Relaxed structures from a DFT study of CH3C(O)NC adsorbed on Rh(111)

They can include metastable forms and reference structures, such as a clean host or a free molecule. Learned potentials proposed many of the starting structures, and made any amorphous part.

A slab (C3H3NORh64), relaxed in rev-vdW-DF2 with the first 32 atoms held:
72
Lattice="10.7803 0 0 -5.3901 9.336 0 0 0 25" pbc="T T F"
Rh 0 1.556 6
Rh 2.695 1.556 6
Rh 5.39 1.556 6
Rh 8.085 1.556 6
Rh -1.347 3.89 6
Rh 1.347 3.89 6
Rh 4.043 3.89 6
Rh 6.738 3.89 6
Rh -2.695 6.224 6
Rh 0 6.224 6
Rh 2.695 6.224 6
Rh 5.39 6.224 6
Rh -4.043 8.558 6
Rh -1.348 8.558 6
Rh 1.348 8.558 6
Rh 4.043 8.558 6
Rh 1.347 0.778 8.2
Rh 4.043 0.778 8.2
Rh 6.738 0.778 8.2
Rh 9.433 0.778 8.2
Rh 0 3.112 8.2
Rh 2.695 3.112 8.2
Rh 5.39 3.112 8.2
Rh 8.085 3.112 8.2
Rh -1.347 5.446 8.2
Rh 1.347 5.446 8.2
Rh 4.043 5.446 8.2
Rh 6.738 5.446 8.2
Rh -2.695 7.78 8.2
Rh 0 7.78 8.2
Rh 2.695 7.78 8.2
Rh 5.39 7.78 8.2
Rh -2.699 4.678 10.346
Rh 2.691 4.679 10.347
Rh -0.004 0.026 10.404
Rh 2.69 0 10.368
Rh 8.078 0.001 10.364
Rh -1.339 2.332 10.379
Rh 1.331 2.33 10.374
Rh 4.034 2.338 10.36
Rh 6.736 2.337 10.36
Rh -0.005 4.674 10.356
Rh 5.385 4.676 10.362
Rh -4.047 7.013 10.363
Rh -1.347 6.995 10.372
Rh 1.338 6.994 10.377
Rh 4.036 7.013 10.362
Rh -0.005 9.334 10.365
Rh 2.712 1.549 12.525
Rh 5.38 1.553 12.526
Rh 8.049 1.552 12.527
Rh -1.43 3.876 12.543
Rh 1.417 3.867 12.542
Rh 4.048 3.896 12.532
Rh 6.717 3.893 12.529
Rh -2.741 6.244 12.523
Rh 2.721 6.241 12.528
Rh 5.38 6.23 12.529
Rh -1.341 8.543 12.538
Rh 1.329 8.545 12.536
Rh -4.04 8.558 12.534
Rh 4.026 8.559 12.528
Rh -0.006 1.565 12.662
Rh -0.01 6.215 12.673
C -0.003 4.524 13.804
O -0.017 1.823 14.719
N -0.012 4.145 15.051
C -0.016 2.864 15.464
C 0.008 2.615 16.943
H -0.666 1.787 17.195
H 1.026 2.313 17.236
H -0.265 3.521 17.493

A slab (C3H3NORh64), relaxed in rev-vdW-DF2 with the first 32 atoms held:
72
Lattice="10.7803 0 0 -5.3901 9.336 0 0 0 25" pbc="T T F"
Rh 0 1.556 6
Rh 2.695 1.556 6
Rh 5.39 1.556 6
Rh 8.085 1.556 6
Rh -1.347 3.89 6
Rh 1.347 3.89 6
Rh 4.043 3.89 6
Rh 6.738 3.89 6
Rh -2.695 6.224 6
Rh 0 6.224 6
Rh 2.695 6.224 6
Rh 5.39 6.224 6
Rh -4.043 8.558 6
Rh -1.348 8.558 6
Rh 1.348 8.558 6
Rh 4.043 8.558 6
Rh 1.347 0.778 8.2
Rh 4.043 0.778 8.2
Rh 6.738 0.778 8.2
Rh 9.433 0.778 8.2
Rh 0 3.112 8.2
Rh 2.695 3.112 8.2
Rh 5.39 3.112 8.2
Rh 8.085 3.112 8.2
Rh -1.347 5.446 8.2
Rh 1.347 5.446 8.2
Rh 4.043 5.446 8.2
Rh 6.738 5.446 8.2
Rh -2.695 7.78 8.2
Rh 0 7.78 8.2
Rh 2.695 7.78 8.2
Rh 5.39 7.78 8.2
Rh 2.686 0.004 10.361
Rh 5.387 0.003 10.36
Rh 8.087 0.014 10.386
Rh 10.766 0.006 10.358
Rh 1.333 2.339 10.36
Rh 4.04 2.335 10.364
Rh 6.743 2.335 10.381
Rh 9.413 2.33 10.394
Rh -0.005 4.66 10.364
Rh 2.686 4.668 10.359
Rh 5.389 4.668 10.358
Rh 8.077 4.661 10.359
Rh -1.354 7.001 10.363
Rh 1.34 7.008 10.363
Rh 4.037 7.009 10.36
Rh 6.732 7.006 10.367
Rh 2.691 1.56 12.532
Rh 5.357 1.562 12.523
Rh 1.376 3.915 12.526
Rh 4.032 3.898 12.525
Rh 6.689 3.932 12.524
Rh -2.698 6.23 12.532
Rh -0.01 6.232 12.531
Rh 2.689 6.228 12.525
Rh 5.382 6.231 12.528
Rh 1.332 8.542 12.521
Rh 4.047 8.516 12.525
Rh -4.049 8.561 12.534
Rh -1.36 8.559 12.524
Rh 0.054 1.534 12.601
Rh -1.35 3.95 12.596
Rh 8.023 1.534 12.706
C -1.229 2.4 13.828
O 7.452 1.264 14.704
N 9.414 2.35 15.138
C 8.299 1.754 15.551
C 7.971 1.639 17.003
H 7.706 0.6 17.244
H 7.09 2.259 17.227
H 8.815 1.968 17.616

A slab (C3H3NORh64), relaxed in rev-vdW-DF2 with the first 32 atoms held:
72
Lattice="10.7803 0 0 -5.3901 9.336 0 0 0 25" pbc="T T F"
Rh 0 1.556 6
Rh 2.695 1.556 6
Rh 5.39 1.556 6
Rh 8.085 1.556 6
Rh -1.347 3.89 6
Rh 1.347 3.89 6
Rh 4.043 3.89 6
Rh 6.738 3.89 6
Rh -2.695 6.224 6
Rh 0 6.224 6
Rh 2.695 6.224 6
Rh 5.39 6.224 6
Rh -4.043 8.558 6
Rh -1.348 8.558 6
Rh 1.348 8.558 6
Rh 4.043 8.558 6
Rh 1.347 0.778 8.2
Rh 4.043 0.778 8.2
Rh 6.738 0.778 8.2
Rh 9.433 0.778 8.2
Rh 0 3.112 8.2
Rh 2.695 3.112 8.2
Rh 5.39 3.112 8.2
Rh 8.085 3.112 8.2
Rh -1.347 5.446 8.2
Rh 1.347 5.446 8.2
Rh 4.043 5.446 8.2
Rh 6.738 5.446 8.2
Rh -2.695 7.78 8.2
Rh 0 7.78 8.2
Rh 2.695 7.78 8.2
Rh 5.39 7.78 8.2
Rh 2.677 0.007 10.334
Rh -0.009 4.658 10.339
Rh 8.077 0.001 10.369
Rh 1.338 2.334 10.363
Rh 4.039 2.335 10.363
Rh 6.736 2.339 10.366
Rh 9.422 2.337 10.366
Rh -2.694 4.694 10.402
Rh 2.688 4.672 10.363
Rh 5.39 4.675 10.361
Rh -4.026 6.999 10.397
Rh -1.351 7.005 10.368
Rh 1.342 7.011 10.37
Rh 4.042 7.007 10.366
Rh -0.002 9.334 10.372
Rh 5.383 9.333 10.366
Rh 8.066 1.546 12.531
Rh -0.013 1.557 12.531
Rh 2.687 1.566 12.525
Rh 5.384 1.604 12.537
Rh -1.338 3.88 12.522
Rh 1.343 3.892 12.526
Rh 4.039 3.896 12.525
Rh 6.735 3.895 12.527
Rh 2.728 6.212 12.534
Rh 5.383 6.232 12.532
Rh -4.055 8.584 12.521
Rh 4.014 8.561 12.535
Rh 0.046 6.184 12.552
Rh -1.378 8.627 12.558
Rh -2.69 6.234 12.666
Rh 1.323 8.55 12.697
C -0.155 7.704 13.857
O -2.498 6.359 14.732
N -0.49 7.509 15.098
C -1.6 6.862 15.495
C -1.813 6.684 16.969
H -1.623 5.632 17.232
H -2.858 6.902 17.225
H -1.132 7.325 17.538
